Relaxed surfaces of InAlSn4K2 (Cc)

Miller indices refer to the conventional cell with roughly a = 9.2 Å, b = 9.2 Å, c = 12.3 Å, beta = 111.8°. A slab's termination, or an adsorbate's site, needn't be the most stable one. Unless it was free, the lattice is the bulk crystal's, which may come from another functional.

A (001) slab (2 Al, 2 In, 4 K and 8 Sn atoms), relaxed in r2SCAN+rVV10 with the first 6 atoms held:
16
Lattice="6.5278 0 0 -0.012 6.5278 0 0 0 26.0316" pbc="T T F"
Sn 5.009 3.68 11.563
Sn 3.135 1.402 11.661
K 1.815 4.608 12.543
K 6.414 1.327 13.489
Sn 5.064 4.659 14.379
Sn 3.208 0.426 14.499
K 4.203 2.296 8.084
Sn 1.932 4.721 8.66
Sn 6.464 6.459 9.296
In 0.815 2.474 10.15
Al 4 5.786 10.136
In 0.844 5.65 15.844
Al 4.272 2.543 15.95
Sn 1.805 3.175 16.818
Sn 6.331 1.373 17.369
K 3.353 6.291 18.169

A (001) slab (4 Al, 4 In, 8 K and 16 Sn atoms), relaxed in r2SCAN+rVV10 with the first 12 atoms held:
32
Lattice="6.5278 0 0 0.024 13.0557 0 0 0 26.9778" pbc="T T F"
Sn 3.683 1.512 11.563
Sn 3.695 8.04 11.563
Sn 1.408 3.39 11.661
Sn 1.42 9.918 11.661
K 4.617 4.704 12.543
K 4.629 11.232 12.543
K 1.327 0.112 13.489
K 1.339 6.64 13.489
Sn 4.662 1.456 14.379
Sn 4.674 7.984 14.379
Sn 0.432 3.319 14.499
Sn 0.444 9.847 14.499
K 2.261 2.306 8.024
Sn 4.747 4.573 8.662
Sn 4.613 11.024 8.794
Sn 6.344 0.021 9.33
Sn 6.526 6.565 9.277
Al 5.796 2.522 10.14
In 2.53 5.72 10.122
Al 5.842 8.998 10.141
In 2.404 12.246 10.161
In 5.659 12.127 15.848
Al 2.578 2.415 15.919
In 5.763 5.67 15.881
Al 2.571 8.877 15.922
Sn 3.122 11.308 16.955
Sn 1.773 6.577 17.145
Sn 1.261 0.352 17.341
Sn 3.668 4.488 17.409
K 5.722 8.911 17.798
K 4.417 1.029 18.6
K 0.523 3.728 18.589

A (11-1) slab (8 Al, 8 In, 16 K and 32 Sn atoms), relaxed in r2SCAN+rVV10 with the first 22 atoms held:
64
Lattice="12.3173 0 0 3.4283 12.5975 0 0 0 28.1025" pbc="T T F"
K 13.196 5.163 12.293
K 14.91 11.462 12.293
In 2.207 0.302 12.563
In 3.921 6.601 12.563
Sn 4.425 2.052 13.335
Sn 6.139 8.351 13.335
Sn 7.284 1.217 13.494
Sn 8.998 7.516 13.494
K 6.421 4.819 13.955
K 8.135 11.118 13.955
In 10.045 4.836 14.051
In 11.759 11.135 14.051
K 11.977 2.098 14.416
K 13.691 8.397 14.416
Sn 2.943 5.542 15.203
Sn 4.657 11.84 15.203
Sn 8.5 2.822 15.665
Sn 10.214 9.121 15.665
Al 3.951 3.059 15.796
Al 5.665 9.358 15.796
Sn 12.354 5.321 15.923
Sn 14.068 11.62 15.923
K 9.773 2.735 7.889
K 11.659 9.078 7.961
Sn 13.453 6.149 8.65
Sn 15.21 12.435 8.609
K 3.042 0.381 8.753
Sn 6.417 2.977 9.301
In 6.413 0.114 9.417
Sn 10.667 5.791 9.509
Al 2.064 3.844 9.713
Al 3.825 10.09 9.679
Sn 12.599 12.096 9.795
K 6.969 6.594 10.016
Sn 8.743 10.158 10.168
Sn 2.251 8.069 10.633
Sn 12.753 1.805 10.652
Al 8.315 1.825 11.102
Al 10.178 7.987 11.088
Sn 4.363 3.95 11.162
Sn 6.082 10.3 11.208
Sn 10.412 3.538 11.392
Sn 12.208 9.74 11.473
K 10.555 12.544 16.819
K 8.778 6.228 16.857
Sn 3.708 7.779 16.943
Sn 2.191 1.34 17.021
Al 10.194 1.354 17.197
Sn 6.141 3.802 17.432
Al 11.824 7.662 17.4
Sn 7.909 9.908 17.369
Sn 12.261 2.995 17.733
Sn 13.86 9.438 17.968
In 5.867 6.712 18.415
In 4.266 0.089 18.494
K 2.63 4.857 18.87
K 4.532 10.859 18.905
Sn 8.507 2.256 19.131
In 10.525 4.423 19.466
Sn 7.803 8.37 19.849
Sn 5.736 2.176 19.905
Sn 10.566 7.177 19.878
K 10.901 10.606 19.976
K 7.499 5.096 21.184

A (11-1) slab (8 Al, 8 In, 16 K and 32 Sn atoms), relaxed in r2SCAN+rVV10 with the first 22 atoms held:
64
Lattice="12.3173 0 0 3.4283 12.5975 0 0 0 28.1025" pbc="T T F"
K 13.196 5.163 12.293
K 14.91 11.462 12.293
In 2.207 0.302 12.563
In 3.921 6.601 12.563
Sn 4.425 2.052 13.335
Sn 6.139 8.351 13.335
Sn 7.284 1.217 13.494
Sn 8.998 7.516 13.494
K 6.421 4.819 13.955
K 8.135 11.118 13.955
In 10.045 4.836 14.051
In 11.759 11.135 14.051
K 11.977 2.098 14.416
K 13.691 8.397 14.416
Sn 2.943 5.542 15.203
Sn 4.657 11.84 15.203
Sn 8.5 2.822 15.665
Sn 10.214 9.121 15.665
Al 3.951 3.059 15.796
Al 5.665 9.358 15.796
Sn 12.354 5.321 15.923
Sn 14.068 11.62 15.923
K 9.793 2.753 7.905
K 11.652 9.087 7.967
Sn 15.207 12.442 8.6
K 3.04 0.362 8.74
Sn 13.428 6.127 8.698
Sn 6.422 2.972 9.295
In 6.423 0.1 9.362
Sn 10.676 5.82 9.589
Al 2.071 3.823 9.729
Al 3.822 10.096 9.673
Sn 12.595 12.101 9.79
K 6.965 6.597 10.025
Sn 8.684 10.167 10.086
Sn 2.255 8.075 10.629
Sn 12.752 1.798 10.655
Al 8.3 1.825 11.094
Al 10.139 8.063 11.095
Sn 4.372 3.952 11.16
Sn 6.065 10.305 11.212
Sn 10.406 3.515 11.403
Sn 12.215 9.747 11.472
K 10.552 12.548 16.817
K 8.777 6.227 16.856
Sn 3.711 7.776 16.945
Sn 2.19 1.34 17.019
Al 10.192 1.354 17.199
Sn 6.142 3.804 17.427
Al 11.821 7.662 17.401
Sn 7.91 9.909 17.368
Sn 12.258 2.994 17.733
Sn 13.86 9.436 17.966
In 5.867 6.708 18.417
In 4.265 0.091 18.495
K 2.627 4.855 18.871
K 4.534 10.856 18.904
Sn 8.507 2.266 19.129
In 10.53 4.427 19.471
Sn 5.735 2.183 19.904
Sn 10.561 7.181 19.878
Sn 7.799 8.372 19.853
K 10.91 10.608 19.97
K 7.505 5.101 21.194

A (111) slab (6 Al, 6 In, 12 K and 24 Sn atoms), relaxed in r2SCAN+rVV10 with the first 19 atoms held:
48
Lattice="6.5278 0 0 -3.2105 15.0183 0 0 0 29.9564" pbc="T T F"
Al 2.574 5.751 12.151
K 1.339 2.502 12.251
K 0.228 8.346 12.743
K 4.617 0.525 13.107
Al 2.637 12.226 13.362
Sn -1.803 14.02 13.534
Sn 3.476 9.709 13.975
In 5.681 3.684 14.535
Sn 1.536 5.518 14.695
Sn 0.472 12.725 14.898
Sn 0.432 1.112 15.431
In -0.74 10.187 15.713
K 4.814 6.956 15.826
Sn 1.609 8.309 15.797
Sn 3.41 3.963 16.364
Sn 1.452 14.83 16.77
Al 2.563 1.511 17.114
K -1.883 13.28 17.214
K 0.216 4.105 17.706
K 0.381 13.8 7.561
Sn 1.365 3.301 8.376
K 3.713 5.697 8.541
Al 6.127 1.414 9.027
Sn 3.551 13.865 9.074
Sn 1.788 9.839 9.433
Sn 3.619 2.018 9.82
In -0.369 7.944 9.764
Sn 0.414 5.21 10.392
K -1.612 11.188 10.757
Sn 1.615 12.519 10.8
In -0.753 14.496 10.782
Sn 3.443 8.219 11.332
Sn 4.646 4.014 11.778
K 1.382 11.388 18.057
Al 2.526 7.997 18.354
Sn -1.901 9.829 18.51
Sn 3.548 5.488 18.964
Sn 1.504 1.499 19.638
In 2.63 14.548 19.593
Sn 0.39 8.733 19.982
In -0.255 5.992 20.294
Sn 3.589 11.863 20.477
Sn 0.106 14.684 20.78
Sn 1.869 4.153 21.014
Al -0.47 12.167 21.372
K 5.028 2.694 21.482
K 3.774 8.08 21.801
Sn 1.462 10.503 22.064

A (111) slab (6 Al, 6 In, 12 K and 24 Sn atoms), relaxed in r2SCAN+rVV10 with the first 19 atoms held:
48
Lattice="6.5278 0 0 -3.2105 15.0183 0 0 0 29.9564" pbc="T T F"
Al 2.574 5.751 12.151
K 1.339 2.502 12.251
K 0.228 8.346 12.743
K 4.617 0.525 13.107
Al 2.637 12.226 13.362
Sn -1.803 14.02 13.534
Sn 3.476 9.709 13.975
In 5.681 3.684 14.535
Sn 1.536 5.518 14.695
Sn 0.472 12.725 14.898
Sn 0.432 1.112 15.431
In -0.74 10.187 15.713
K 4.814 6.956 15.826
Sn 1.609 8.309 15.797
Sn 3.41 3.963 16.364
Sn 1.452 14.83 16.77
Al 2.563 1.511 17.114
K -1.883 13.28 17.214
K 0.216 4.105 17.706
K 0.377 13.791 7.555
Sn 1.358 3.284 8.38
K 3.703 5.692 8.546
Al 6.118 1.395 9.022
Sn 3.557 13.849 9.049
Sn 1.78 9.842 9.453
Sn 3.62 2.018 9.82
In -0.371 7.937 9.755
Sn 0.418 5.205 10.387
K -1.605 11.192 10.782
Sn 1.62 12.53 10.797
In -0.762 14.499 10.78
Sn 3.445 8.221 11.332
Sn 4.648 4.016 11.777
K 1.36 11.401 18.077
Al 2.527 7.999 18.355
Sn -1.906 9.833 18.507
Sn 3.548 5.49 18.963
Sn 1.493 1.468 19.637
In 2.572 14.546 19.588
Sn 0.388 8.73 19.975
In -0.25 5.991 20.292
Sn 3.597 11.875 20.468
Sn 0.085 14.702 20.887
Sn 1.866 4.135 20.99
Al -0.478 12.181 21.418
K 5.039 2.694 21.509
K 3.783 8.092 21.8
Sn 1.463 10.505 22.047

A (112) slab (6 Al, 6 In, 12 K and 24 Sn atoms), relaxed in r2SCAN+rVV10 with the first 16 atoms held:
48
Lattice="6.5278 0 0 -3.1985 19.8881 0 0 0 26.2305" pbc="T T F"
In 2.47 19.186 11.528
Sn 3.749 16.473 11.754
Sn 1.524 1.034 12.14
Sn 3.464 5.272 12.489
Al 2.625 7.863 12.523
Sn 1.452 14.879 12.726
K -1.883 13.267 12.768
Sn 4.713 9.557 13.137
K 1.394 11.139 13.104
Sn 0.199 19.001 13.368
Al -0.648 16.439 13.482
K 4.802 2.145 13.594
Sn 1.597 3.462 13.903
Sn 0.46 7.963 14.135
In -0.752 5.301 14.291
K -2.994 18.803 14.703
K 4.963 7.942 7.853
Sn 1.772 6.383 8.009
In -0.46 4.548 8.384
K -1.73 18.557 8.759
Sn 4.625 0.084 8.938
Sn 0.249 1.858 8.88
K 1.477 16.389 8.998
Sn -1.737 15.062 9.363
Sn 3.397 10.636 9.481
Al 2.879 13.221 9.462
Sn 3.422 4.573 9.656
Al 2.795 1.921 9.794
Sn 1.565 8.581 10.06
Sn 0.39 13.312 10.368
In -0.553 10.508 10.476
K 0.265 5.663 11.297
In 2.431 13.89 15.312
Sn 3.654 11.093 15.479
Sn -1.718 15.645 15.935
Al 2.654 2.548 16.314
Sn 0.165 19.784 16.278
Sn 1.498 9.355 16.513
Al -0.357 11.286 16.455
Sn 4.59 4.415 16.831
K 4.697 8.007 16.82
Sn 0.181 13.759 17.111
K 1.446 5.84 17.156
Sn 0.151 2.667 17.308
In 5.994 0 17.652
K 1.608 16.677 17.861
Sn -1.559 17.97 17.885
K 3.516 12.913 18.497

A (112) slab (6 Al, 6 In, 12 K and 24 Sn atoms), relaxed in r2SCAN+rVV10 with the first 16 atoms held:
48
Lattice="6.5278 0 0 -3.1985 19.8881 0 0 0 26.2305" pbc="T T F"
In 2.47 19.186 11.528
Sn 3.749 16.473 11.754
Sn 1.524 1.034 12.14
Sn 3.464 5.272 12.489
Al 2.625 7.863 12.523
Sn 1.452 14.879 12.726
K -1.883 13.267 12.768
Sn 4.713 9.557 13.137
K 1.394 11.139 13.104
Sn 0.199 19.001 13.368
Al -0.648 16.439 13.482
K 4.802 2.145 13.594
Sn 1.597 3.462 13.903
Sn 0.46 7.963 14.135
In -0.752 5.301 14.291
K -2.994 18.803 14.703
K 4.97 7.952 7.816
Sn 1.766 6.399 8.02
In -0.462 4.553 8.381
K -1.752 18.555 8.712
Sn 4.606 0.09 8.945
Sn 0.227 1.861 8.881
K 1.462 16.396 9.026
Sn 3.38 10.649 9.382
Al 2.875 13.223 9.422
Sn -1.742 15.068 9.364
Sn 3.413 4.576 9.651
Al 2.776 1.928 9.796
Sn 1.563 8.607 10.065
Sn 0.392 13.307 10.37
In -0.601 10.509 10.491
K 0.254 5.69 11.295
In 2.431 13.89 15.314
Sn 3.656 11.092 15.479
Sn -1.714 15.642 15.936
Al 2.649 2.548 16.316
Sn 0.164 19.785 16.279
Sn 1.499 9.356 16.518
Al -0.357 11.287 16.461
Sn 4.585 4.417 16.83
K 4.695 8.005 16.809
Sn 0.182 13.761 17.116
K 1.443 5.845 17.162
Sn 0.147 2.671 17.313
In 5.992 0.009 17.662
K 1.611 16.679 17.873
Sn -1.561 17.974 17.878
K 3.512 12.904 18.5

A (110) slab (4 Al, 4 In, 8 K and 16 Sn atoms), relaxed in r2SCAN+rVV10 with the first 13 atoms held:
32
Lattice="6.5278 0 0 -3.2224 11.8655 0 0 0 27.331" pbc="T T F"
K 0.216 3.252 11.272
Sn 0.46 8.131 11.398
Al 2.563 0.648 11.82
Sn 3.464 5.005 11.821
Sn 1.44 10.826 12.218
In -0.752 6.166 13.2
K -1.895 9.603 13.269
Sn 1.597 4.496 14.062
Sn 1.524 1.5 14.228
K 4.802 3.279 14.654
K 1.382 8.166 14.874
In 2.446 11.632 14.85
Sn -1.826 6.96 15.899
K 4.417 5.181 7.585
Sn 1.387 3.525 8.043
K 1.343 9.861 8.249
Sn 0.967 6.308 8.428
In 5.868 1.601 8.748
Sn -1.729 8.762 9.507
Sn 3.381 2.581 10.048
Al 2.774 7.112 10.302
Sn -2.802 11.359 10.446
Sn 3.347 0.774 16.312
Al 2.601 5.177 16.52
Sn 3.602 9.609 16.823
Al -0.453 10.37 17.583
Sn 0.56 6.586 17.702
Sn 2.961 3.008 18.239
K -0.099 0.955 18.303
In -1.202 4.486 18.251
Sn 1.492 9.086 18.908
K -1.954 7.843 19.865
